Relaxed structures: Fm-3m NbN(100) on C2/m AlNbO4(110)

8 cells of NbN(100) on 2 of AlNbO4(110), with [01-1] along [1-10]; the film is strained by +3.3% and −2.2% in the plane and +0.1% along its normal. The learned potential PET-MAD placed the film on the substrate, for up to three pairs of terminations. DFT then relaxed up to 6 Å on each side of the interface, with the rest of the substrate held and the rest of the film rigid, and the same atoms of each slab alone.

The interface (24 Al, 48 N, 72 Nb and 96 O atoms), relaxed in r2SCAN+rVV10:
240
Lattice="6.338 0 0 -2.5544 12.3732 0 0 0 48" pbc="T T F"
O 3.994 6.161 7.382
O -0.452 12.348 7.382
O 3.838 2.087 7.737
O -0.608 8.274 7.737
O -0.446 4.483 7.854
O 1.446 10.669 7.854
Al 3.798 0.165 8.027
Al -0.648 6.352 8.027
O 5.607 0.463 8.14
O 1.16 6.65 8.14
Nb 5.616 2.739 8.305
Nb 1.17 8.925 8.305
O 1.046 2.178 8.753
Nb 2.882 6.098 8.836
O 2.938 8.364 8.753
Nb -1.564 12.285 8.836
O 2.7 4.307 9.091
O -1.747 10.494 9.091
Al 2.753 2.523 9.326
Al -1.693 8.71 9.326
O 2.998 0.585 9.623
O 4.89 6.772 9.623
O 4.809 2.817 9.952
O 0.363 9.004 9.952
O 0.851 0.338 10.885
O 2.743 6.524 10.885
O 2.631 2.526 11.23
O 4.523 8.712 11.23
Al 2.703 0.57 11.481
Al 4.595 6.756 11.481
O 4.781 4.952 11.736
O 0.335 11.138 11.736
Nb 4.639 3.178 11.872
Nb 0.193 9.364 11.872
O 4.465 0.881 12.014
O 0.019 7.067 12.014
O -0.02 2.6 12.393
O 1.872 8.786 12.393
Nb 6.158 0.302 12.562
Nb 1.712 6.489 12.562
O 1.577 4.705 12.69
O 3.469 10.892 12.69
Al 1.725 2.892 12.909
Al 3.617 9.078 12.909
O 1.836 0.944 13.129
O 3.728 7.13 13.129
O 3.573 3.113 13.464
O -0.873 9.3 13.464
O 6.104 0.693 14.483
O 1.658 6.879 14.483
O 1.504 2.862 14.817
O 3.396 9.049 14.817
Al 1.615 0.914 15.037
Al 3.507 7.101 15.037
O 3.654 5.287 15.256
O -0.792 11.474 15.256
Nb 3.519 3.504 15.384
Nb -0.927 9.69 15.384
O 3.36 1.206 15.553
O -1.087 7.393 15.553
O 5.206 2.94 15.963
O 0.759 9.126 15.963
Nb 5.046 0.642 16.133
Nb 0.6 6.829 16.133
O 0.465 5.045 16.26
O 2.357 11.232 16.26
Al 0.613 3.232 16.479
Al 2.504 9.418 16.479
O 0.724 1.284 16.699
O 2.616 7.471 16.699
O 2.461 3.453 17.034
O -1.985 9.64 17.034
O 4.992 1.033 18.053
O 0.546 7.219 18.053
O 0.391 3.202 18.388
O 2.283 9.389 18.388
Al 0.502 1.254 18.608
Al 2.394 7.441 18.608
O 2.542 5.627 18.826
O -1.904 11.814 18.826
Nb 2.407 3.844 18.954
Nb -2.039 10.03 18.954
O 2.247 1.546 19.123
O 4.139 7.733 19.123
O 4.093 3.28 19.533
O -0.353 9.466 19.533
Nb 3.934 0.982 19.703
Nb -0.512 7.169 19.703
O -0.647 5.386 19.831
O 1.245 11.572 19.831
Al -0.5 3.572 20.049
Al 1.392 9.758 20.049
O 5.949 1.624 20.27
O 1.503 7.811 20.27
O 1.349 3.793 20.604
O 3.241 9.98 20.604
O 3.88 1.373 21.623
O -0.566 7.559 21.623
O -0.721 3.542 21.958
O 1.171 9.729 21.958
Al 5.728 1.595 22.178
Al 1.282 7.781 22.178
O 1.43 5.967 22.397
O 3.321 12.154 22.397
Nb 1.295 4.184 22.524
Nb 3.186 10.371 22.524
O 1.133 1.898 22.725
O 3.029 8.076 22.71
O 2.981 3.62 23.095
O -1.461 9.804 23.101
Nb 2.823 1.344 23.317
Nb 4.717 7.522 23.299
O 4.582 5.739 23.373
O 0.139 11.93 23.391
Al 4.736 3.927 23.572
Al 0.29 10.112 23.568
O 4.831 1.982 23.833
O 0.407 8.154 23.853
O 2.121 10.295 24.146
O 0.248 4.165 24.196
O 4.68 7.87 25.24
O 2.738 1.68 25.276
O 4.47 3.901 25.43
O 0.074 10.107 25.445
Al 4.612 1.966 25.73
Al 0.175 8.15 25.744
O 4.926 0.19 25.828
O 0.382 6.36 25.969
Nb 2.115 10.805 26.047
Nb 0.097 4.591 26.123
O -0.006 2.318 26.364
O 3.794 10.147 26.492
O 3.179 6.092 26.619
O 1.812 8.539 26.584
O 1.764 3.974 26.841
Nb 3.555 7.837 26.916
Al -0.794 10.517 26.937
Nb 1.64 1.679 26.988
Al 3.549 4.311 26.953
O 3.775 2.43 27.385
O -0.849 8.707 27.435
O -1.232 12.191 27.403
O 5.183 4.856 27.588
O 1.018 11.017 27.588
N 3.496 7.333 28.981
N 0.291 7.182 29.307
N 5.986 1.059 29.406
N 3.23 4.204 29.442
N 3.429 10.268 29.417
N 2.756 0.933 29.51
Nb 4.374 2.327 29.516
Nb 5.044 5.654 29.588
Nb 1.858 5.857 29.586
Nb -1.161 8.673 29.569
Nb 1.812 8.747 29.594
Nb 1.749 11.776 29.562
Nb -1.51 11.928 29.621
Nb 1.556 2.771 29.666
N 0.132 4.209 29.728
N 0.165 10.279 29.763
Nb 3.339 7.208 31.477
Nb 6.005 0.867 31.641
Nb 0.004 7.216 31.554
Nb 3.363 10.46 31.583
Nb 3.012 1.12 31.664
N 4.725 2.634 31.706
Nb 3.032 4.009 31.705
N 4.73 5.595 31.746
N 1.665 5.755 31.659
N 1.752 8.759 31.689
N 1.698 11.771 31.734
N 1.301 2.443 31.785
N -1.579 8.772 31.754
N -1.206 11.87 31.774
Nb 0.092 4.219 31.873
Nb 0.065 10.16 31.854
N 3.293 7.147 33.785
N 0.191 7.287 33.805
N 3.267 10.232 33.833
N 2.779 0.892 33.891
N -0.132 1.105 33.886
Nb 4.459 2.433 33.914
N 3.255 4.213 33.898
Nb 1.569 5.558 33.909
Nb -1.37 8.834 33.939
Nb 1.569 2.643 33.964
N -0.175 3.974 33.996
Nb 4.97 5.778 33.979
Nb 1.841 8.671 34.002
N 0.324 10.335 33.987
Nb -1.442 11.684 33.95
Nb 1.957 12.006 33.972
Nb 2.881 0.945 36.097
Nb 6.05 0.945 36.097
N 1.375 2.492 36.097
N 4.544 2.492 36.097
Nb -0.134 4.038 36.097
Nb 3.035 4.038 36.097
N 1.529 5.586 36.097
N 4.698 5.586 36.097
Nb 0.019 7.131 36.097
Nb 3.188 7.131 36.097
N -1.486 8.679 36.097
N 1.683 8.679 36.097
Nb 0.173 10.225 36.097
Nb 3.342 10.225 36.097
N -1.333 11.772 36.097
N 1.836 11.772 36.097
N 2.893 0.956 38.259
N 6.063 0.956 38.259
N -0.122 4.049 38.259
N 3.047 4.049 38.259
N 0.032 7.142 38.259
N 3.201 7.142 38.259
N 0.185 10.236 38.259
N 3.354 10.236 38.259
Nb 1.383 2.5 38.444
Nb 4.552 2.5 38.444
Nb 1.536 5.593 38.444
Nb 4.705 5.593 38.444
Nb -1.479 8.687 38.444
Nb 1.69 8.687 38.444
Nb -1.325 11.78 38.444
Nb 1.844 11.78 38.444
Nb 2.882 0.944 40.362
Nb 6.051 0.944 40.362
Nb -0.133 4.037 40.362
Nb 3.036 4.037 40.362
Nb 0.021 7.131 40.362
Nb 3.19 7.131 40.362
Nb 0.174 10.224 40.362
Nb 3.343 10.224 40.362
N 1.38 2.494 40.639
N 4.549 2.494 40.639
N 1.534 5.587 40.639
N 4.703 5.587 40.639
N -1.482 8.68 40.639
N 1.687 8.68 40.639
N -1.328 11.774 40.639
N 1.841 11.774 40.639

The strained slab of Fm-3m NbN(100) alone (48 N and 48 Nb atoms), relaxed in r2SCAN+rVV10:
96
Lattice="6.338 0 0 -2.5544 12.3732 0 0 0 25.6" pbc="T T F"
N -0.001 4.001 7.009
N 3.121 4.13 7.149
N 0.251 10.274 7.072
N -0.022 7.145 7.156
N 3.351 10.187 7.227
N 2.963 0.976 7.335
N 6.103 0.92 7.37
N 3.202 7.124 7.429
Nb 1.57 2.59 7.491
Nb 4.737 2.628 7.497
Nb 4.823 5.518 7.464
Nb 1.441 5.554 7.47
Nb 1.621 8.645 7.503
Nb -1.325 8.84 7.484
Nb -1.314 11.708 7.531
Nb 1.838 11.713 7.505
Nb 3.062 3.889 9.398
Nb -0.046 4.104 9.386
Nb 0.174 7.201 9.448
Nb 0.225 10.192 9.442
N 4.725 5.62 9.522
N -1.473 8.663 9.543
Nb 3.475 10.396 9.488
Nb 6.07 0.787 9.587
Nb 3.035 1.137 9.582
N 1.32 2.45 9.573
N 4.765 2.53 9.576
N 1.61 5.515 9.569
Nb 3.076 7.102 9.588
N 1.838 8.8 9.587
N 1.777 11.77 9.566
N -1.104 11.881 9.601
N 3.1 4.143 11.629
N 2.889 0.865 11.749
N -0.02 4.057 11.675
N -0.079 7.094 11.664
N 3.388 7.217 11.746
N 3.276 10.135 11.701
N 0.352 10.306 11.67
N -0.09 1.064 11.76
Nb 4.55 2.47 11.787
Nb 1.625 2.612 11.811
Nb 4.723 5.484 11.836
Nb 1.636 5.788 11.802
Nb 1.635 8.54 11.814
Nb -1.343 8.86 11.821
Nb -1.369 11.634 11.806
Nb 2.025 11.866 11.782
Nb 2.95 0.967 13.932
Nb 6.119 0.967 13.932
N 1.444 2.514 13.932
N 4.613 2.514 13.932
Nb -0.065 4.06 13.932
Nb 3.104 4.06 13.932
N 1.598 5.607 13.932
N 4.767 5.607 13.932
Nb 0.088 7.153 13.932
Nb 3.257 7.153 13.932
N -1.417 8.701 13.932
N 1.752 8.701 13.932
Nb 0.242 10.246 13.932
Nb 3.411 10.246 13.932
N -1.264 11.794 13.932
N 1.905 11.794 13.932
N 2.962 0.977 16.094
N 6.131 0.977 16.094
N -0.053 4.071 16.094
N 3.116 4.071 16.094
N 0.101 7.164 16.094
N 3.27 7.164 16.094
N 0.254 10.257 16.094
N 3.423 10.257 16.094
Nb 1.452 2.522 16.279
Nb 4.621 2.522 16.279
Nb 1.605 5.615 16.279
Nb 4.774 5.615 16.279
Nb -1.41 8.708 16.279
Nb 1.759 8.708 16.279
Nb -1.257 11.802 16.279
Nb 1.912 11.802 16.279
Nb 2.951 0.966 18.197
Nb 6.12 0.966 18.197
Nb -0.064 4.059 18.197
Nb 3.105 4.059 18.197
Nb 0.089 7.153 18.197
Nb 3.258 7.153 18.197
Nb 0.243 10.246 18.197
Nb 3.412 10.246 18.197
N 1.449 2.515 18.473
N 4.618 2.515 18.473
N 1.603 5.609 18.473
N 4.772 5.609 18.473
N -1.413 8.702 18.473
N 1.756 8.702 18.473
N -1.259 11.795 18.473
N 1.91 11.795 18.473
